Relaxed structures from a DFT study of SiH2Cl adsorbed on Si-terminated C54-TiSi2(111) precovered with 8.8 Br per nm²

They can include metastable forms and reference structures, such as a clean host or a free molecule. Learned potentials proposed many of the starting structures, and made any amorphous part.

A slab (Br12ClH2Si49Ti24), relaxed in rev-vdW-DF2 with the first 30 atoms held:
88
Lattice="11.8869 0 0 -3.2621 11.4608 0 0 0 25" pbc="T T F"
Si 0.07 2.651 6
Si 6.014 2.651 6
Si 2.945 6.471 6
Si 8.889 6.471 6
Si -0.123 10.292 6
Si 5.82 10.292 6
Si 3.042 1.896 6.934
Si 8.986 1.896 6.934
Si -0.026 5.716 6.934
Si 5.917 5.716 6.934
Si 2.849 9.536 6.934
Si 8.792 9.536 6.934
Ti 5.072 0.384 7.256
Ti 11.016 0.384 7.256
Ti 2.004 4.204 7.256
Ti 7.947 4.204 7.256
Ti -1.065 8.024 7.256
Ti 4.879 8.024 7.256
Ti -0.968 3.448 8.19
Ti 4.975 3.448 8.19
Ti 1.907 7.269 8.19
Ti 7.85 7.269 8.19
Ti -1.162 11.089 8.19
Ti 4.782 11.089 8.19
Si 1.062 1.936 8.512
Si 7.005 1.936 8.512
Si 3.937 5.757 8.512
Si 9.88 5.757 8.512
Si 0.868 9.577 8.512
Si 6.812 9.577 8.512
Si 3.922 1.232 9.436
Si 9.905 1.24 9.403
Si 0.924 5.02 9.399
Si 6.879 5.029 9.411
Si -2.124 8.806 9.405
Si 3.774 8.779 9.418
Si 8.608 11.119 9.63
Si 2.628 11.218 9.615
Si 2.921 3.515 9.711
Si 8.827 3.485 9.708
Si -0.149 7.254 9.685
Si 5.784 7.271 9.729
Si -0.016 2.672 10.466
Si 5.982 2.745 10.647
Si 2.782 6.478 10.6
Si -0.169 10.301 10.689
Si 5.91 10.396 10.737
Si 8.839 6.434 10.868
Ti 7.955 1.172 11.045
Ti -1.005 4.949 11.04
Ti 4.896 5.054 11.014
Ti 7.745 8.732 10.966
Ti 1.778 8.758 11.078
Ti 2.009 1.177 11.202
Si 3.743 10.231 11.549
Ti -1.192 8.009 11.845
Si -2.321 10.283 11.767
Ti 4.951 0.3 11.941
Ti 10.948 0.436 11.939
Si 4.028 2.709 12.044
Ti 7.818 4.158 12.013
Ti 2.028 4.259 12.005
Ti 4.673 7.888 11.978
Si 9.882 2.719 12.171
Si 0.784 6.462 12.19
Si 6.901 6.519 12.292
Si 0.301 2.555 12.801
Br 4.051 5.579 13.414
Si 7.319 8.908 13.428
Si 5.848 3.128 13.51
Br 7.036 0.833 13.596
Si 2.241 7.66 13.587
Br 2.908 0.689 13.688
Si 1.365 9.863 13.765
Br -0.998 8.936 14.242
Br 5.02 9.105 14.291
Br 9.01 3.565 14.356
Br 7.722 11.238 14.459
Si 7.698 6.875 14.631
Br 1.222 3.697 14.656
H -1.024 6.026 15.139
Br 5.316 3.07 15.726
Br 2.147 6.966 15.767
Si 9.676 6.444 15.928
Br 1.799 10.537 15.905
Br 6.21 6.537 16.293
H -1.98 7.698 16.7
Cl 9.327 5 17.376

A slab (Br12ClH2Si49Ti24), relaxed in rev-vdW-DF2 with the first 30 atoms held:
88
Lattice="11.8869 0 0 -3.2621 11.4608 0 0 0 25" pbc="T T F"
Si 0.07 2.651 6
Si 6.014 2.651 6
Si 2.945 6.471 6
Si 8.889 6.471 6
Si -0.123 10.292 6
Si 5.82 10.292 6
Si 3.042 1.896 6.934
Si 8.986 1.896 6.934
Si -0.026 5.716 6.934
Si 5.917 5.716 6.934
Si 2.849 9.536 6.934
Si 8.792 9.536 6.934
Ti 5.072 0.384 7.256
Ti 11.016 0.384 7.256
Ti 2.004 4.204 7.256
Ti 7.947 4.204 7.256
Ti -1.065 8.024 7.256
Ti 4.879 8.024 7.256
Ti -0.968 3.448 8.19
Ti 4.975 3.448 8.19
Ti 1.907 7.269 8.19
Ti 7.85 7.269 8.19
Ti -1.162 11.089 8.19
Ti 4.782 11.089 8.19
Si 1.062 1.936 8.512
Si 7.005 1.936 8.512
Si 3.937 5.757 8.512
Si 9.88 5.757 8.512
Si 0.868 9.577 8.512
Si 6.812 9.577 8.512
Si 9.927 1.187 9.398
Si 0.969 4.983 9.43
Si 6.875 5.012 9.406
Si -2.142 8.834 9.437
Si 3.787 8.878 9.45
Si 4.009 1.214 9.451
Si 2.948 3.427 9.735
Si 8.832 3.454 9.671
Si -0.139 7.23 9.691
Si 5.761 7.323 9.667
Si 2.699 11.12 9.733
Si 8.62 11.089 9.693
Si 5.835 2.63 10.635
Si 2.893 6.565 10.643
Si 5.759 10.314 10.597
Si -0.149 10.353 10.56
Si 8.886 6.541 10.723
Si 0.022 2.648 10.754
Ti 1.991 1.094 10.966
Ti -1.054 4.951 10.954
Ti 4.895 4.991 10.99
Ti 1.766 8.788 11.045
Ti 7.746 8.793 11.044
Ti 7.945 1.133 11.058
Si 6.773 6.421 11.803
Ti 1.888 4.117 11.902
Ti 7.802 4.158 11.921
Ti -1.069 7.988 11.935
Ti 10.905 0.346 11.99
Ti 4.9 0.468 12.006
Si 9.828 2.694 11.967
Ti 4.8 8.064 11.953
Si 0.925 6.464 12.083
Si -2.202 10.256 12.104
Si 3.645 10.314 12.159
Si 3.497 5.689 12.929
Si 5.293 3.678 13.118
Si 0.097 10.077 13.097
Br 2.76 1.946 13.233
Si 6.868 1.99 13.185
Si 5.733 10.656 13.196
Si 10.232 5.565 13.305
Br 6.978 7.892 13.633
Si 0.283 4.308 13.852
Br 8.757 10.814 14.225
Br 10.742 2.263 14.257
Br 2.499 10.725 14.308
Br 8.328 4.847 14.439
Br 3.652 7.463 14.41
Br -1.54 7.556 14.495
Br 7.398 1.886 15.424
Si 4.683 3.97 15.45
H 3.482 4.847 15.524
Br -0.27 10.277 15.524
Br 5.679 10.29 15.529
Br 0.66 4.767 16.061
H 5.799 4.625 16.195
Cl 4.079 2.26 16.449

A slab (Br12ClH2Si49Ti24), relaxed in rev-vdW-DF2 with the first 30 atoms held:
88
Lattice="11.8869 0 0 -3.2621 11.4608 0 0 0 25" pbc="T T F"
Si 0.07 2.651 6
Si 6.014 2.651 6
Si 2.945 6.471 6
Si 8.889 6.471 6
Si -0.123 10.292 6
Si 5.82 10.292 6
Si 3.042 1.896 6.934
Si 8.986 1.896 6.934
Si -0.026 5.716 6.934
Si 5.917 5.716 6.934
Si 2.849 9.536 6.934
Si 8.792 9.536 6.934
Ti 5.072 0.384 7.256
Ti 11.016 0.384 7.256
Ti 2.004 4.204 7.256
Ti 7.947 4.204 7.256
Ti -1.065 8.024 7.256
Ti 4.879 8.024 7.256
Ti -0.968 3.448 8.19
Ti 4.975 3.448 8.19
Ti 1.907 7.269 8.19
Ti 7.85 7.269 8.19
Ti -1.162 11.089 8.19
Ti 4.782 11.089 8.19
Si 1.062 1.936 8.512
Si 7.005 1.936 8.512
Si 3.937 5.757 8.512
Si 9.88 5.757 8.512
Si 0.868 9.577 8.512
Si 6.812 9.577 8.512
Si 9.923 1.234 9.419
Si 6.863 5.027 9.403
Si 0.925 5.053 9.393
Si -2.138 8.807 9.445
Si 3.802 8.878 9.434
Si 3.949 1.233 9.466
Si 2.884 3.51 9.674
Si 8.853 3.487 9.7
Si -0.197 7.288 9.681
Si 5.803 7.291 9.721
Si 8.631 11.116 9.657
Si 2.703 11.167 9.694
Si 2.958 6.649 10.486
Si 0.005 2.67 10.564
Si 5.987 2.738 10.612
Si 8.78 6.396 10.736
Si -0.11 10.334 10.745
Si 5.824 10.374 10.7
Ti -1.001 4.953 11.03
Ti 4.886 5.051 11.025
Ti 7.973 1.182 11.053
Ti 7.747 8.706 11.062
Ti 1.85 8.841 11.233
Ti 2.02 1.168 11.262
Si -2.256 10.265 11.823
Ti 10.932 0.355 11.928
Ti 5.003 0.497 11.933
Si 1.017 6.585 11.943
Si 3.765 10.284 11.894
Si 3.968 2.869 11.985
Ti 7.858 4.134 11.964
Ti 1.78 4.152 11.97
Ti -1.249 7.874 11.971
Ti 4.751 7.947 11.979
Si 9.941 2.662 12.196
Si 6.778 6.399 12.228
Si 3.187 6.146 12.938
Si 0.342 2.304 13.109
Si 5.871 3.264 13.257
Si 6.919 9.168 13.337
Si 8.511 7.381 13.483
Br 7.188 0.465 13.61
Br -0.675 5.704 13.564
Br 3.14 0.656 13.677
Si 1.474 9.108 14.032
Br 8.895 3.524 14.328
Br -0.968 9.07 14.396
Br 2.697 4.261 14.458
Br 7.251 11.158 14.482
Br 5.103 8.4 14.603
Br 0.31 2.256 15.448
Br 1.866 7.272 15.427
Br 5.665 3.014 15.535
Br 1.913 10.54 15.823
Si 8.622 7.272 15.866
H 9.889 6.607 16.282
H 8.512 8.631 16.472
Cl 7.06 6.134 16.606

A slab (Br12Si48Ti24), relaxed in rev-vdW-DF2 with the first 30 atoms held:
84
Lattice="11.8869 0 0 -3.2621 11.4608 0 0 0 25" pbc="T T F"
Si 0.07 2.651 6
Si 6.014 2.651 6
Si 2.945 6.471 6
Si 8.889 6.471 6
Si -0.123 10.292 6
Si 5.82 10.292 6
Si 3.042 1.896 6.934
Si 8.986 1.896 6.934
Si -0.026 5.716 6.934
Si 5.917 5.716 6.934
Si 2.849 9.536 6.934
Si 8.792 9.536 6.934
Ti 5.072 0.384 7.256
Ti 11.016 0.384 7.256
Ti 2.004 4.204 7.256
Ti 7.947 4.204 7.256
Ti -1.065 8.024 7.256
Ti 4.879 8.024 7.256
Ti -0.968 3.448 8.19
Ti 4.975 3.448 8.19
Ti 1.907 7.269 8.19
Ti 7.85 7.269 8.19
Ti -1.162 11.089 8.19
Ti 4.782 11.089 8.19
Si 1.062 1.936 8.512
Si 7.005 1.936 8.512
Si 3.937 5.757 8.512
Si 9.88 5.757 8.512
Si 0.868 9.577 8.512
Si 6.812 9.577 8.512
Si 3.949 1.223 9.442
Si 9.898 1.238 9.41
Si 0.909 5.032 9.407
Si 6.863 5.036 9.395
Si -2.106 8.8 9.412
Si 3.78 8.836 9.438
Si 8.601 11.106 9.627
Si 2.906 3.511 9.699
Si 8.835 3.491 9.71
Si -0.138 7.28 9.732
Si 5.748 7.27 9.716
Si 2.68 11.165 9.69
Si -0.015 2.686 10.468
Si 5.995 2.736 10.614
Si 2.779 6.487 10.597
Si 8.82 6.449 10.706
Si -0.117 10.315 10.725
Si 5.837 10.378 10.69
Ti 7.74 8.74 10.911
Ti 4.895 5.032 11.023
Ti 7.966 1.174 11.065
Ti -1.013 4.96 11.076
Ti 1.839 8.789 11.135
Ti 2.005 1.171 11.195
Si -2.269 10.278 11.742
Si 3.796 10.252 11.825
Ti 10.931 0.362 11.947
Ti -1.274 7.927 11.945
Ti 4.974 0.349 11.992
Si 3.989 2.719 11.979
Ti 7.851 4.187 11.978
Ti 1.98 4.252 11.991
Ti 4.671 7.873 12.025
Si 6.862 6.502 12.133
Si 9.853 2.671 12.188
Si 0.826 6.507 12.198
Si 0.289 2.498 12.792
Si 5.906 3.137 13.284
Si 7.29 8.919 13.337
Br 3.974 5.541 13.384
Br 7.268 0.424 13.645
Si 8.756 6.921 13.575
Si 2.32 7.733 13.6
Br 2.9 0.732 13.719
Si 1.325 9.889 13.828
Br 9.05 3.586 14.332
Br -0.815 8.914 14.345
Br 7.679 11.129 14.468
Br 1.155 3.716 14.631
Br 5.321 8.522 14.58
Br 5.527 3.186 15.552
Br 2.18 6.978 15.755
Br 8.669 6.688 15.87
Br 1.847 10.579 15.949
